Relaxed structures from a DFT study of Y on Ru's site at the coherent twin boundary on (10-11) in Ru (P63/mmc)

They can include metastable forms and reference structures, such as a clean host or a free molecule. Learned potentials proposed many of the starting structures, and made any amorphous part.

A guest at one site (Ru251Y), relaxed in r2SCAN:
252
Lattice="0 -9.7272 0 9.465 4.8636 0 0 0 37.0777" pbc="T T T"
Ru 0 -4.648 0.787
Ru 2.704 -4.648 0.787
Ru 5.41 -4.648 0.788
Ru 8.113 -4.646 0.788
Ru 1.352 0.217 0.788
Ru 4.056 0.217 0.788
Ru 6.76 0.216 0.788
Ru 0.001 -7.267 1.129
Ru 2.704 -7.267 1.129
Ru 1.352 -2.406 1.127
Ru 4.057 -2.404 1.131
Ru 6.762 -2.401 1.126
Ru 5.408 2.462 1.126
Ru 8.113 2.46 1.131
Ru 1.352 -5.771 2.836
Ru 4.059 -5.769 2.83
Ru 6.758 -5.773 2.837
Ru 0 -0.909 2.827
Ru 2.704 -0.909 2.827
Ru 5.412 -0.91 2.837
Ru 8.111 -0.906 2.83
Ru 1.352 -8.393 3.181
Ru 2.708 -3.528 3.175
Ru 5.408 -3.528 3.182
Ru 8.108 -3.53 3.178
Ru 4.061 1.333 3.178
Ru 6.761 1.335 3.182
Ru 9.461 1.335 3.175
Ru 2.711 -6.915 4.892
Ru 5.411 -6.908 4.902
Ru 9.458 -2.051 4.892
Ru 1.352 -2.042 4.904
Ru 4.059 -2.039 4.898
Ru 6.758 -2.044 4.902
Ru 8.111 2.824 4.898
Ru 1.352 -4.655 5.241
Ru 4.05 -4.655 5.219
Ru 6.768 -4.655 5.225
Ru 9.446 -4.678 5.207
Ru 2.724 0.185 5.207
Ru 5.402 0.208 5.225
Ru 8.12 0.208 5.219
Ru 1.352 -8.073 6.831
Ru 2.707 -3.152 6.931
Ru 5.411 -3.168 6.927
Ru 8.127 -3.165 6.936
Ru 4.042 1.698 6.936
Ru 6.758 1.696 6.927
Ru 9.463 1.711 6.931
Ru 2.779 -5.705 7.241
Ru 9.39 -0.842 7.241
Ru 5.418 -5.747 7.314
Ru 1.352 -0.877 7.341
Ru 4.062 -0.888 7.304
Ru 6.751 -0.884 7.314
Ru 8.108 3.975 7.304
Y 1.352 -6.938 9.217
Ru 4.13 -6.945 9.217
Ru 9.421 -4.41 9.217
Ru 4.041 -4.344 9.217
Ru 6.752 -4.336 9.217
Ru 1.352 -4.211 9.217
Ru 2.731 -2.087 9.217
Ru 5.395 -2.088 9.217
Ru 8.04 -2.082 9.217
Ru 2.748 0.454 9.217
Ru 5.417 0.527 9.217
Ru 8.129 0.519 9.217
Ru 6.774 2.776 9.217
Ru 9.438 2.777 9.217
Ru 5.418 -5.747 11.12
Ru 1.352 -0.877 11.092
Ru 4.062 -0.888 11.13
Ru 6.751 -0.884 11.12
Ru 8.108 3.975 11.13
Ru 2.779 -5.705 11.193
Ru 9.39 -0.842 11.193
Ru 2.707 -3.152 11.502
Ru 5.411 -3.168 11.507
Ru 8.127 -3.165 11.498
Ru 4.042 1.698 11.498
Ru 6.758 1.696 11.507
Ru 9.463 1.711 11.502
Ru 1.352 -8.073 11.603
Ru 1.352 -4.655 13.192
Ru 4.05 -4.655 13.214
Ru 6.768 -4.655 13.209
Ru 9.446 -4.678 13.227
Ru 2.724 0.185 13.227
Ru 5.402 0.208 13.209
Ru 8.12 0.208 13.214
Ru 2.711 -6.915 13.542
Ru 5.411 -6.908 13.532
Ru 9.458 -2.051 13.542
Ru 1.352 -2.042 13.529
Ru 4.059 -2.039 13.535
Ru 6.758 -2.044 13.532
Ru 8.111 2.824 13.535
Ru 1.352 -8.393 15.253
Ru 2.708 -3.528 15.259
Ru 5.408 -3.528 15.252
Ru 8.108 -3.53 15.255
Ru 4.061 1.333 15.255
Ru 6.761 1.335 15.252
Ru 9.461 1.335 15.259
Ru 1.352 -5.771 15.598
Ru 4.059 -5.769 15.603
Ru 6.758 -5.773 15.596
Ru 0 -0.909 15.606
Ru 2.704 -0.909 15.606
Ru 5.412 -0.91 15.596
Ru 8.111 -0.906 15.603
Ru 0.001 -7.267 17.304
Ru 2.704 -7.267 17.304
Ru 1.352 -2.406 17.306
Ru 4.057 -2.404 17.302
Ru 6.762 -2.401 17.308
Ru 5.408 2.462 17.308
Ru 8.113 2.46 17.302
Ru 0 -4.648 17.646
Ru 2.704 -4.648 17.646
Ru 5.41 -4.648 17.645
Ru 8.113 -4.646 17.645
Ru 1.352 0.217 17.645
Ru 4.056 0.217 17.645
Ru 6.76 0.216 17.645
Ru 1.352 -6.137 19.356
Ru 4.058 -6.138 19.355
Ru 6.761 -6.137 19.357
Ru 0 -1.275 19.357
Ru 2.704 -1.275 19.357
Ru 5.408 -1.273 19.357
Ru 8.111 -1.275 19.355
Ru 0 -8.383 19.697
Ru 1.352 -3.519 19.697
Ru 4.057 -3.519 19.696
Ru 6.76 -3.518 19.698
Ru 2.705 1.344 19.697
Ru 5.409 1.346 19.698
Ru 8.112 1.345 19.696
Ru 0.001 -5.013 21.402
Ru 2.703 -5.013 21.402
Ru 5.408 -5.013 21.402
Ru 8.112 -5.014 21.401
Ru 4.057 -0.15 21.401
Ru 1.352 -0.15 21.402
Ru 6.761 -0.15 21.402
Ru 1.352 -7.255 21.747
Ru 4.056 -7.255 21.747
Ru 0 -2.392 21.748
Ru 2.704 -2.392 21.748
Ru 5.408 -2.392 21.748
Ru 8.113 -2.392 21.747
Ru 6.761 2.471 21.748
Ru 0.001 -8.741 23.465
Ru 1.352 -3.878 23.465
Ru 4.057 -3.878 23.465
Ru 6.761 -3.878 23.465
Ru 2.704 0.986 23.465
Ru 5.408 0.985 23.465
Ru 8.112 0.986 23.465
Ru 0 -6.124 23.786
Ru 2.705 -6.124 23.786
Ru 5.409 -6.124 23.786
Ru 1.352 -1.261 23.786
Ru 4.056 -1.26 23.785
Ru 6.761 -1.261 23.786
Ru 8.113 3.603 23.785
Ru 1.352 -7.614 25.482
Ru 4.057 -7.614 25.482
Ru 5.408 -2.75 25.482
Ru 8.113 -2.75 25.482
Ru 0 -2.75 25.483
Ru 2.704 -2.75 25.483
Ru 6.761 2.113 25.482
Ru 1.352 -5.036 25.872
Ru 4.056 -5.036 25.872
Ru 6.761 -5.036 25.872
Ru 0 -0.172 25.872
Ru 2.704 -0.172 25.872
Ru 5.408 -0.173 25.872
Ru 8.113 -0.172 25.872
Ru 1.352 -8.706 27.756
Ru 0 -6.466 27.756
Ru 2.704 -6.466 27.756
Ru 5.408 -6.466 27.756
Ru 0 -3.843 27.756
Ru 2.705 -3.843 27.756
Ru 5.409 -3.843 27.756
Ru 8.113 -3.842 27.756
Ru 1.352 -1.603 27.756
Ru 4.057 -1.602 27.756
Ru 6.761 -1.603 27.756
Ru 4.056 1.021 27.756
Ru 6.761 1.021 27.756
Ru 8.113 3.261 27.756
Ru 1.352 -5.036 29.639
Ru 4.056 -5.036 29.64
Ru 6.761 -5.036 29.639
Ru 0 -0.172 29.639
Ru 2.704 -0.172 29.639
Ru 5.408 -0.173 29.639
Ru 8.113 -0.172 29.64
Ru 1.352 -7.614 30.029
Ru 4.057 -7.614 30.029
Ru 5.408 -2.75 30.029
Ru 8.113 -2.75 30.029
Ru 0 -2.75 30.028
Ru 2.704 -2.75 30.028
Ru 6.761 2.113 30.029
Ru 0 -6.124 31.725
Ru 2.705 -6.124 31.725
Ru 5.409 -6.124 31.725
Ru 1.352 -1.261 31.725
Ru 4.056 -1.26 31.726
Ru 6.761 -1.261 31.725
Ru 8.113 3.603 31.726
Ru 0.001 -8.741 32.046
Ru 1.352 -3.878 32.046
Ru 4.057 -3.878 32.046
Ru 6.761 -3.878 32.046
Ru 2.704 0.986 32.046
Ru 5.408 0.985 32.046
Ru 8.112 0.986 32.046
Ru 1.352 -7.255 33.764
Ru 4.056 -7.255 33.764
Ru 0 -2.392 33.763
Ru 2.704 -2.392 33.763
Ru 5.408 -2.392 33.763
Ru 8.113 -2.392 33.764
Ru 6.761 2.471 33.763
Ru 0.001 -5.013 34.109
Ru 2.703 -5.013 34.109
Ru 5.408 -5.013 34.109
Ru 8.112 -5.014 34.111
Ru 4.057 -0.15 34.111
Ru 1.352 -0.15 34.109
Ru 6.761 -0.15 34.109
Ru 0 -8.383 35.814
Ru 1.352 -3.519 35.814
Ru 4.057 -3.519 35.815
Ru 6.76 -3.518 35.813
Ru 2.705 1.344 35.814
Ru 5.409 1.346 35.813
Ru 8.112 1.345 35.815
Ru 1.352 -6.137 36.155
Ru 4.058 -6.138 36.157
Ru 6.761 -6.137 36.154
Ru 0 -1.275 36.154
Ru 2.704 -1.275 36.154
Ru 5.408 -1.273 36.154
Ru 8.111 -1.275 36.157

A guest at one site (Ru251Y), relaxed in r2SCAN:
252
Lattice="0 -9.7272 0 9.465 4.8636 0 0 0 37.0777" pbc="T T T"
Ru -0.001 -4.648 0.787
Ru 2.704 -4.649 0.787
Ru 5.409 -4.648 0.787
Ru 8.113 -4.647 0.784
Ru 1.352 0.217 0.788
Ru 4.056 0.217 0.788
Ru 6.76 0.216 0.784
Ru 0 -7.267 1.129
Ru 2.704 -7.264 1.13
Ru 1.353 -2.405 1.128
Ru 4.056 -2.405 1.128
Ru 6.762 -2.404 1.127
Ru 5.409 2.46 1.129
Ru 8.111 2.46 1.127
Ru 1.351 -5.774 2.828
Ru 4.058 -5.774 2.828
Ru 6.761 -5.776 2.836
Ru 2.704 -0.902 2.838
Ru 5.411 -0.91 2.831
Ru 8.113 -0.913 2.836
Ru 9.463 3.954 2.831
Ru 1.35 -8.396 3.179
Ru 2.704 -3.529 3.18
Ru 5.411 -3.535 3.177
Ru 8.108 -3.529 3.176
Ru 4.059 1.331 3.179
Ru 6.765 1.334 3.176
Ru 9.463 1.329 3.177
Ru 2.704 -6.899 4.905
Ru 5.42 -6.904 4.9
Ru 1.35 -2.053 4.876
Ru 4.058 -2.053 4.876
Ru 6.757 -2.045 4.894
Ru 9.453 -2.041 4.9
Ru 8.117 2.818 4.894
Ru 0 -9.522 5.214
Ru 1.345 -4.661 5.217
Ru 4.063 -4.661 5.217
Ru 6.77 -4.655 5.224
Ru 2.704 0.206 5.238
Ru 5.408 0.205 5.214
Ru 8.103 0.208 5.224
Ru 1.332 -8.001 6.887
Ru 2.704 -3.167 6.908
Ru 5.416 -3.181 6.936
Ru 8.122 -3.167 6.942
Ru 4.077 1.726 6.887
Ru 6.752 1.697 6.942
Ru 9.458 1.682 6.936
Ru 1.316 -0.952 7.23
Ru 4.093 -0.952 7.23
Ru 2.704 -5.764 7.332
Ru 5.416 -5.735 7.31
Ru 6.758 -0.888 7.315
Ru 9.457 -0.871 7.31
Ru 8.115 3.976 7.315
Ru 1.321 -6.877 9.217
Ru 4.087 -6.877 9.217
Ru 1.319 -4.312 9.217
Ru 4.09 -4.312 9.217
Ru 6.743 -4.291 9.217
Ru 9.359 -4.297 9.217
Ru 2.704 -2.176 9.217
Ru 0.028 -2.04 9.217
Ru 5.381 -2.04 9.217
Ru 8.096 -2.046 9.217
Y 2.704 0.523 9.217
Ru 5.514 0.566 9.217
Ru 8.131 0.573 9.217
Ru 6.778 2.818 9.217
Ru 2.704 -5.764 11.101
Ru 5.416 -5.735 11.123
Ru 6.758 -0.888 11.119
Ru 9.457 -0.871 11.123
Ru 8.115 3.976 11.119
Ru 1.316 -0.952 11.204
Ru 4.093 -0.952 11.204
Ru 1.332 -8.001 11.547
Ru 2.704 -3.167 11.526
Ru 5.416 -3.181 11.498
Ru 8.122 -3.167 11.491
Ru 4.077 1.726 11.547
Ru 6.752 1.697 11.491
Ru 9.458 1.682 11.498
Ru 0 -9.522 13.22
Ru 1.345 -4.661 13.216
Ru 4.063 -4.661 13.216
Ru 6.77 -4.655 13.209
Ru 2.704 0.206 13.195
Ru 5.408 0.205 13.22
Ru 8.103 0.208 13.209
Ru 2.704 -6.899 13.528
Ru 5.42 -6.904 13.534
Ru 6.757 -2.045 13.539
Ru 9.453 -2.041 13.534
Ru 8.117 2.818 13.539
Ru 1.35 -2.053 13.557
Ru 4.058 -2.053 13.557
Ru 1.35 -8.396 15.255
Ru 2.704 -3.529 15.253
Ru 5.411 -3.535 15.257
Ru 8.108 -3.529 15.257
Ru 4.059 1.331 15.255
Ru 6.765 1.334 15.257
Ru 9.463 1.329 15.257
Ru 1.351 -5.774 15.606
Ru 4.058 -5.774 15.606
Ru 6.761 -5.776 15.597
Ru 2.704 -0.902 15.595
Ru 5.411 -0.91 15.602
Ru 8.113 -0.913 15.597
Ru 9.463 3.954 15.602
Ru 0 -7.267 17.304
Ru 2.704 -7.264 17.303
Ru 1.353 -2.405 17.306
Ru 4.056 -2.405 17.306
Ru 6.762 -2.404 17.306
Ru 5.409 2.46 17.304
Ru 8.111 2.46 17.306
Ru -0.001 -4.648 17.646
Ru 2.704 -4.649 17.646
Ru 5.409 -4.648 17.646
Ru 8.113 -4.647 17.65
Ru 1.352 0.217 17.646
Ru 4.056 0.217 17.646
Ru 6.76 0.216 17.65
Ru 1.351 -6.14 19.357
Ru 4.057 -6.14 19.357
Ru 6.761 -6.138 19.358
Ru 0.001 -1.275 19.357
Ru 2.704 -1.273 19.355
Ru 5.408 -1.275 19.357
Ru 8.112 -1.274 19.358
Ru 1.352 -3.52 19.698
Ru 4.056 -3.52 19.698
Ru 6.76 -3.519 19.699
Ru 9.464 -3.52 19.696
Ru 2.704 1.344 19.698
Ru 5.41 1.344 19.696
Ru 8.114 1.344 19.699
Ru 0.001 -5.015 21.402
Ru 2.704 -5.013 21.401
Ru 5.408 -5.015 21.402
Ru 8.113 -5.014 21.402
Ru 1.351 -0.151 21.402
Ru 4.057 -0.151 21.402
Ru 6.761 -0.151 21.402
Ru 1.353 -7.256 21.748
Ru 4.056 -7.256 21.748
Ru 0 -2.393 21.747
Ru 2.704 -2.392 21.747
Ru 5.409 -2.393 21.747
Ru 8.113 -2.393 21.748
Ru 6.76 2.471 21.748
Ru 0 -8.743 23.466
Ru 1.352 -3.879 23.466
Ru 4.056 -3.879 23.466
Ru 6.761 -3.879 23.466
Ru 2.704 0.985 23.466
Ru 5.408 0.985 23.466
Ru 8.112 0.985 23.466
Ru 0 -6.125 23.786
Ru 2.704 -6.125 23.786
Ru 5.409 -6.125 23.786
Ru 1.352 -1.261 23.786
Ru 4.056 -1.261 23.786
Ru 6.761 -1.261 23.786
Ru 8.113 3.602 23.786
Ru 1.352 -7.614 25.483
Ru 4.057 -7.614 25.483
Ru 0 -2.751 25.482
Ru 2.704 -2.751 25.482
Ru 5.408 -2.751 25.482
Ru 8.113 -2.751 25.483
Ru 6.761 2.113 25.483
Ru 1.352 -5.037 25.872
Ru 4.056 -5.037 25.872
Ru 6.761 -5.037 25.872
Ru 0 -0.174 25.872
Ru 2.704 -0.174 25.872
Ru 5.409 -0.174 25.872
Ru 8.113 -0.173 25.872
Ru 1.352 -8.707 27.756
Ru 0 -6.467 27.756
Ru 2.704 -6.467 27.756
Ru 5.408 -6.467 27.756
Ru 0 -3.843 27.756
Ru 2.704 -3.843 27.756
Ru 5.408 -3.843 27.756
Ru 8.113 -3.843 27.756
Ru 1.352 -1.603 27.756
Ru 4.056 -1.603 27.756
Ru 6.762 -1.603 27.756
Ru 4.057 1.02 27.756
Ru 6.76 1.02 27.756
Ru 8.112 3.26 27.756
Ru 1.352 -5.037 29.639
Ru 4.056 -5.037 29.639
Ru 6.761 -5.037 29.639
Ru 0 -0.174 29.639
Ru 2.704 -0.174 29.639
Ru 5.409 -0.174 29.639
Ru 8.113 -0.173 29.639
Ru 1.352 -7.614 30.028
Ru 4.057 -7.614 30.028
Ru 0 -2.751 30.029
Ru 2.704 -2.751 30.029
Ru 5.408 -2.751 30.029
Ru 8.113 -2.751 30.029
Ru 6.761 2.113 30.029
Ru 0 -6.125 31.725
Ru 2.704 -6.125 31.725
Ru 5.409 -6.125 31.725
Ru 1.352 -1.261 31.725
Ru 4.056 -1.261 31.725
Ru 6.761 -1.261 31.725
Ru 8.113 3.602 31.725
Ru 0 -8.743 32.046
Ru 1.352 -3.879 32.046
Ru 4.056 -3.879 32.046
Ru 6.761 -3.879 32.045
Ru 2.704 0.985 32.046
Ru 5.408 0.985 32.046
Ru 8.112 0.985 32.045
Ru 1.353 -7.256 33.763
Ru 4.056 -7.256 33.763
Ru 0 -2.393 33.764
Ru 2.704 -2.392 33.764
Ru 5.409 -2.393 33.764
Ru 8.113 -2.393 33.763
Ru 6.76 2.471 33.763
Ru 0.001 -5.015 34.11
Ru 2.704 -5.013 34.11
Ru 5.408 -5.015 34.11
Ru 8.113 -5.014 34.109
Ru 1.351 -0.151 34.11
Ru 4.057 -0.151 34.11
Ru 6.761 -0.151 34.109
Ru 1.352 -3.52 35.814
Ru 4.056 -3.52 35.814
Ru 6.76 -3.519 35.813
Ru 9.464 -3.52 35.815
Ru 2.704 1.344 35.813
Ru 5.41 1.344 35.815
Ru 8.114 1.344 35.813
Ru 1.351 -6.14 36.154
Ru 4.057 -6.14 36.154
Ru 6.761 -6.138 36.153
Ru 0.001 -1.275 36.155
Ru 2.704 -1.273 36.156
Ru 5.408 -1.275 36.155
Ru 8.112 -1.274 36.153

A guest at one site (Ru251Y), relaxed in r2SCAN:
252
Lattice="0 -9.7272 0 9.465 4.8636 0 0 0 37.0777" pbc="T T T"
Ru 2.704 -4.645 0.785
Ru 5.411 -4.642 0.78
Ru 8.11 -4.647 0.787
Ru 1.352 0.217 0.78
Ru 4.056 0.217 0.78
Ru 6.764 0.216 0.787
Ru 9.462 0.222 0.78
Ru 2.704 -7.263 1.124
Ru 1.349 -2.399 1.119
Ru 4.06 -2.399 1.119
Ru 6.76 -2.399 1.127
Ru 9.459 -2.401 1.123
Ru 5.415 2.463 1.123
Ru 8.113 2.464 1.127
Ru 1.347 -5.781 2.818
Ru 4.062 -5.781 2.818
Ru 6.764 -5.768 2.836
Ru 2.704 -0.9 2.832
Ru 5.413 -0.896 2.829
Ru 8.11 -0.904 2.836
Ru 9.461 3.967 2.829
Ru 1.337 -8.403 3.17
Ru 0.003 -3.523 3.168
Ru 2.704 -3.519 3.186
Ru 5.405 -3.523 3.168
Ru 8.117 -3.521 3.182
Ru 4.071 1.324 3.17
Ru 6.756 1.343 3.182
Ru 2.704 -6.941 4.835
Ru 0.011 -6.909 4.92
Ru 5.398 -6.909 4.92
Ru 1.34 -2.022 4.902
Ru 4.068 -2.022 4.902
Ru 6.759 -2.044 4.908
Ru 8.114 2.819 4.908
Ru 6.754 -4.661 5.228
Ru 9.456 -4.66 5.212
Ru 1.303 -4.628 5.151
Ru 4.105 -4.628 5.151
Ru 2.704 0.228 5.247
Ru 5.417 0.203 5.212
Ru 8.12 0.203 5.228
Ru 1.313 -8.081 6.942
Ru 0.023 -3.185 6.944
Ru 5.385 -3.185 6.944
Ru 8.094 -3.177 6.935
Ru 2.704 -2.995 6.891
Ru 4.096 1.646 6.942
Ru 6.78 1.686 6.935
Ru 5.504 -5.758 7.319
Y 2.704 -5.627 7.31
Ru 1.325 -0.869 7.342
Ru 4.084 -0.869 7.342
Ru 6.751 -0.888 7.334
Ru 9.369 -0.895 7.319
Ru 8.122 3.975 7.334
Ru -0.001 -9.194 9.226
Ru 6.756 -4.318 9.238
Ru 2.704 -2.065 9.228
Ru 5.42 -2.066 9.226
Ru 8.107 -2.088 9.227
Ru 5.409 0.533 9.226
Ru 8.118 0.546 9.238
Ru 2.704 0.57 9.236
Ru 6.767 2.776 9.227
Ru 9.453 2.797 9.226
Ru 1.33 -6.968 9.261
Ru 4.079 -6.968 9.261
Ru 1.316 -4.269 9.38
Ru 4.092 -4.269 9.38
Ru 2.704 -5.755 11.11
Ru 5.418 -5.756 11.137
Ru 1.351 -0.893 11.119
Ru 4.057 -0.893 11.119
Ru 6.761 -0.894 11.129
Ru 9.456 -0.892 11.137
Ru 8.112 3.97 11.129
Ru 1.352 -8.05 11.528
Ru 2.704 -3.17 11.502
Ru 5.415 -3.174 11.508
Ru 8.115 -3.175 11.517
Ru 4.057 1.677 11.528
Ru 6.759 1.688 11.517
Ru 9.458 1.69 11.508
Ru 1.352 -4.666 13.213
Ru 4.057 -4.666 13.213
Ru 6.76 -4.665 13.214
Ru 9.46 -4.667 13.215
Ru 2.704 0.205 13.207
Ru 5.414 0.197 13.215
Ru 8.114 0.199 13.214
Ru -0.001 -6.914 13.537
Ru 2.704 -6.909 13.53
Ru 5.409 -6.914 13.537
Ru 1.35 -2.043 13.539
Ru 4.059 -2.043 13.539
Ru 6.763 -2.047 13.535
Ru 8.111 2.816 13.535
Ru 2.704 -3.531 15.249
Ru 1.352 -8.397 15.252
Ru 0.001 -3.533 15.251
Ru 5.408 -3.533 15.251
Ru 8.113 -3.535 15.253
Ru 4.056 1.33 15.252
Ru 6.761 1.329 15.253
Ru 1.353 -5.776 15.599
Ru 4.056 -5.776 15.599
Ru 6.76 -5.775 15.601
Ru 0.001 -0.912 15.596
Ru 2.704 -0.911 15.593
Ru 5.408 -0.912 15.596
Ru 8.114 -0.911 15.601
Ru 0.001 -7.27 17.302
Ru 2.704 -7.269 17.302
Ru 1.352 -2.408 17.302
Ru 4.057 -2.408 17.302
Ru 6.761 -2.406 17.302
Ru 5.408 2.457 17.302
Ru 8.113 2.457 17.302
Ru -0.001 -4.651 17.642
Ru 2.704 -4.651 17.642
Ru 5.409 -4.651 17.642
Ru 8.113 -4.651 17.644
Ru 1.352 0.213 17.644
Ru 4.056 0.213 17.644
Ru 6.761 0.212 17.644
Ru 1.352 -6.141 19.353
Ru 4.057 -6.141 19.353
Ru 6.761 -6.141 19.354
Ru 0.001 -1.278 19.354
Ru 2.704 -1.277 19.353
Ru 5.408 -1.278 19.354
Ru 8.113 -1.278 19.354
Ru 0 -8.386 19.693
Ru 1.353 -3.522 19.694
Ru 4.056 -3.522 19.694
Ru 6.76 -3.522 19.695
Ru 2.704 1.342 19.693
Ru 5.408 1.341 19.693
Ru 8.113 1.342 19.695
Ru 0 -5.017 21.398
Ru 2.704 -5.017 21.398
Ru 5.408 -5.017 21.398
Ru 8.113 -5.016 21.398
Ru 1.352 -0.153 21.398
Ru 4.057 -0.153 21.398
Ru 6.761 -0.153 21.398
Ru 1.352 -7.259 21.745
Ru 4.056 -7.259 21.745
Ru -0.001 -2.395 21.744
Ru 2.704 -2.395 21.744
Ru 5.409 -2.395 21.744
Ru 8.113 -2.395 21.745
Ru 6.76 2.469 21.745
Ru 0 -8.744 23.462
Ru 1.352 -3.881 23.462
Ru 4.056 -3.881 23.462
Ru 6.761 -3.881 23.462
Ru 2.704 0.983 23.462
Ru 5.408 0.983 23.462
Ru 8.113 0.983 23.462
Ru 0 -6.127 23.782
Ru 2.704 -6.127 23.782
Ru 5.409 -6.127 23.782
Ru 1.352 -1.263 23.783
Ru 4.056 -1.263 23.783
Ru 6.76 -1.263 23.782
Ru 8.113 3.601 23.782
Ru 1.352 -7.616 25.478
Ru 4.056 -7.616 25.478
Ru 0 -2.753 25.478
Ru 2.704 -2.753 25.479
Ru 5.408 -2.753 25.478
Ru 8.113 -2.752 25.479
Ru 6.761 2.111 25.479
Ru 1.352 -5.038 25.868
Ru 4.056 -5.038 25.868
Ru 6.76 -5.039 25.868
Ru 0 -0.175 25.868
Ru 2.704 -0.175 25.868
Ru 5.409 -0.175 25.868
Ru 8.113 -0.175 25.868
Ru 1.352 -8.707 27.751
Ru 0 -6.467 27.751
Ru 2.704 -6.468 27.754
Ru 5.408 -6.467 27.751
Ru 0 -3.844 27.751
Ru 2.704 -3.843 27.752
Ru 5.408 -3.844 27.751
Ru 8.113 -3.844 27.752
Ru 1.352 -1.604 27.751
Ru 4.056 -1.604 27.751
Ru 6.761 -1.604 27.752
Ru 4.057 1.02 27.751
Ru 6.761 1.02 27.752
Ru 8.113 3.26 27.752
Ru 1.352 -5.038 29.635
Ru 4.057 -5.038 29.635
Ru 6.761 -5.037 29.635
Ru 0 -0.173 29.636
Ru 2.704 -0.173 29.634
Ru 5.409 -0.173 29.636
Ru 8.113 -0.174 29.635
Ru 1.352 -7.615 30.025
Ru 4.056 -7.615 30.025
Ru 0 -2.751 30.025
Ru 2.704 -2.752 30.025
Ru 5.409 -2.751 30.025
Ru 8.113 -2.752 30.025
Ru 6.76 2.112 30.025
Ru 0 -6.124 31.721
Ru 2.704 -6.124 31.721
Ru 5.408 -6.124 31.721
Ru 1.352 -1.261 31.721
Ru 4.057 -1.261 31.721
Ru 6.761 -1.261 31.72
Ru 8.113 3.603 31.72
Ru 0 -8.741 32.042
Ru 1.353 -3.878 32.041
Ru 4.055 -3.878 32.041
Ru 6.76 -3.878 32.041
Ru 2.704 0.986 32.041
Ru 5.409 0.986 32.042
Ru 8.113 0.986 32.041
Ru 1.352 -7.256 33.759
Ru 4.057 -7.256 33.759
Ru 0 -2.391 33.76
Ru 2.704 -2.391 33.758
Ru 5.409 -2.391 33.76
Ru 8.113 -2.391 33.758
Ru 6.761 2.472 33.758
Ru 2.704 -5.012 34.105
Ru 5.41 -5.013 34.107
Ru 8.113 -5.013 34.104
Ru 1.352 -0.15 34.105
Ru 4.057 -0.15 34.105
Ru 6.761 -0.149 34.104
Ru 9.464 -0.15 34.107
Ru 0 -8.38 35.81
Ru 1.352 -3.518 35.809
Ru 4.056 -3.518 35.809
Ru 6.762 -3.517 35.809
Ru 2.704 1.346 35.808
Ru 5.409 1.347 35.81
Ru 8.111 1.346 35.809
Ru 6.759 -6.135 36.147
Ru 2.704 -1.274 36.148
Ru 8.114 -1.272 36.147
Ru 1.352 -6.137 36.152
Ru 4.056 -6.137 36.152
Ru 0 -1.274 36.152
Ru 5.409 -1.274 36.152
